BaSrZr3O8 (Cm)

BaSrZr3O8 was derived from Sr2Zr3O8 (C2/m; itself a constructed crystal) by replacing 50% of the Sr by Pb in an ordered pattern, then replacing Pb by Ba.

Method
Our DFT code relaxed the cell in HSE06, with our DFT code's soft PAW datasets, plane waves to 420 eV, Gaussian smearing of 0.02 eV. A copy was also relaxed with r2SCAN (our DFT code), the machine-learned potential MACE-MPA-0 and r2SCAN+rVV10 (our DFT code).

Computing times, on virtual CPUs of a shared AMD EPYC server
Method | k-points | One run
HSE06 (our DFT code) | 5×5×5 | 87 s on 4 CPUs
r2SCAN (our DFT code) | 5×5×5 | 1.8 min on 1 CPU
r2SCAN+rVV10 (our DFT code) | 5×5×5 | 74 s on 1 CPU
mTASK (VASP) | 5×5×5 | not given
DD-r2SCANH (our DFT code) | 3×3×3 | 2.2 min on 1 CPU
HSE06+BSE (VASP) | 4×4×4 | not given
MACE-MPA-0 | n/a | under 1 s on 1 CPU
One run is the wall time to compute the 13-atom cell from scratch, at fixed geometry with those k-points, plus any analysis of its bands, orbitals and charges, which differs between methods. One run of DD-r2SCANH (our DFT code) leaves out the run for its permittivity. The time of a method with +BSE in its name includes its semilocal bands and screening, but not the run whose gap it borrows.

Structure
Monoclinic, Cm (No. 8), with a = 12.156 Å, b = 6.595 Å, c = 5.519 Å, β = 110.6°
O 2a (0.0934, 0, 0.404), 2a (0.9066, 0, 0.596), 2a (0.3994, 0, 0.526), 2a (0.6019, 0, 0.452), 4b (0.0971, 0.222, 0.892), 4b (0.3985, 0.292, 0.117)
Ba 2a (0.2841, 0, 0.842)
Sr 2a (0.7213, 0, 0.165)
Zr 2a (0.9992, 0, 0.998), 4b (0.0015, 0.262, 0.499)

Ba has 6 O at 2.54 to 2.80 Å; Sr has 6 O at 2.50 to 2.64 Å; Zr has 6 O at 2.04 to 2.25 Å.

Stability
At 0 K, PBEsol in our DFT code finds no imaginary vibration at the zone centre.

Properties
Property | HSE06 | r2SCAN | MACE-MPA-0 | r2SCAN+rVV10
Band gap (eV) | 5.51 | 4.39 | n/a | 4.38
Formation energy (eV/atom) | −3.406 | −3.551 | −3.375 | −3.594
Volume per atom (Å³) | 15.93 | 16.01 | 16.58 | 15.84
Bulk modulus (GPa) | n/a | n/a | 98 | n/a
Harmonic-mean electron mass (m_e) | 1.578 | 1.707 | n/a | 1.743
Shear modulus (GPa) | n/a | n/a | 38 | n/a
Debye temperature from elasticity (K) | n/a | n/a | 367 | n/a

In HSE06 the gap is indirect. Excitons were added by the Bethe-Salpeter equation (HSE06+BSE, in VASP), on PBEsol bands moved rigidly to the gap of HSE06. In tests, such excitons' binding energies lay up to 35% above those of published calculations. The ions are held still. In a polar crystal their screening weakens the real binding, at times severalfold if it is well under 1 eV. The equation's k-mesh and limited bands can put its refractive index 5% off, or 10% near the absorption edge. HSE06's gap is often 1 to 3 eV too narrow in a wide-gap crystal, and about 1 eV in a thin film, which puts the excitons too low by as much, and an index up to 15% too high. In HSE06+BSE, the lowest direct exciton's binding energy is 1.00 eV, the lowest bright exciton's energy is 4.79 eV and the mean refractive index at 589 nm is 2.04. The binding energy counts from the smallest direct gap, and that exciton is bright.